Relaxed point defects in AlKSe2 (I-42d)

Each is one defect in a periodic cell, named by the atoms that it adds and removes. Nearby atoms may have rearranged, and its site needn't be the most stable one. Unless it was free, the lattice is the bulk crystal's, which may come from another functional.

One Al vacancy (Al15K16Se32, net moment 3 μB), relaxed in r2SCAN:
63
Lattice="7.2181 7.2181 -8.8093 14.4362 0 -17.6186 -14.4362 -14.4362 0" pbc="T T T"
Al 18.083 3.723 -22.089
Se 4.783 -8.882 -21.053
Se 11.861 -1.899 -20.957
K 7.169 -3.786 -19.87
Al 3.574 -7.207 -19.823
Al 10.744 -0.135 -19.773
K 14.405 3.444 -19.657
Se 1.741 -8.403 -18.831
Se 8.882 -1.228 -18.775
Se 5.318 -6.127 -18.594
Se 12.493 0.942 -18.598
K 3.585 -10.826 -17.653
K 3.61 -3.585 -17.584
Al 7.218 0 -17.56
K 10.826 3.585 -17.584
Se 0.942 -12.493 -16.64
Se 8.309 -5.318 -16.643
Se 1.228 -5.554 -16.462
Se 13.208 5.554 -16.462
Se 6.033 -1.741 -16.406
Se 8.403 1.741 -16.406
K 10.992 -0.031 -15.58
Al -0.135 -10.744 -15.464
K 3.786 -7.268 -15.368
Al 7.229 -3.574 -15.414
Se 1.821 -9.766 -14.448
Se 9.083 -2.417 -14.433
Se -1.899 -11.861 -14.281
Se 5.554 -4.783 -14.185
K 0 -7.218 -13.214
K 7.218 0 -13.214
Al 3.723 -3.647 -13.148
Al 10.713 3.647 -13.148
Se -2.548 -9.039 -11.98
Se 2.548 -5.397 -11.98
Se 4.801 -1.865 -11.995
Se 9.636 1.865 -11.995
K 0.05 -3.432 -11.06
Al -3.526 -7.083 -10.964
Al 3.644 -0.011 -11.014
K 7.249 3.774 -10.848
Se -1.664 -5.99 -9.966
Se 5.478 1.185 -10.022
Se -5.274 -8.16 -9.788
Se 1.9 -1.091 -9.785
Al 7.218 0 -8.867
Se -1.091 -1.9 -7.834
Se 6.276 5.274 -7.83
K -3.774 -7.187 -6.771
Al -7.083 -10.91 -6.655
Al -0.011 -3.644 -6.605
K 3.432 0.05 -6.558
Se -9.039 -11.888 -5.639
Se -1.865 -4.801 -5.624
Se -5.32 -9.793 -5.471
Se 1.664 -2.435 -5.375
K -7.218 -7.218 -4.978
Al -3.647 -3.723 -4.47
K 0 0 -3.832
Se -4.783 -5.554 -3.434
Se 2.575 1.899 -3.338
Al -7.218 -7.218 0
K -3.585 -3.61 -0.034
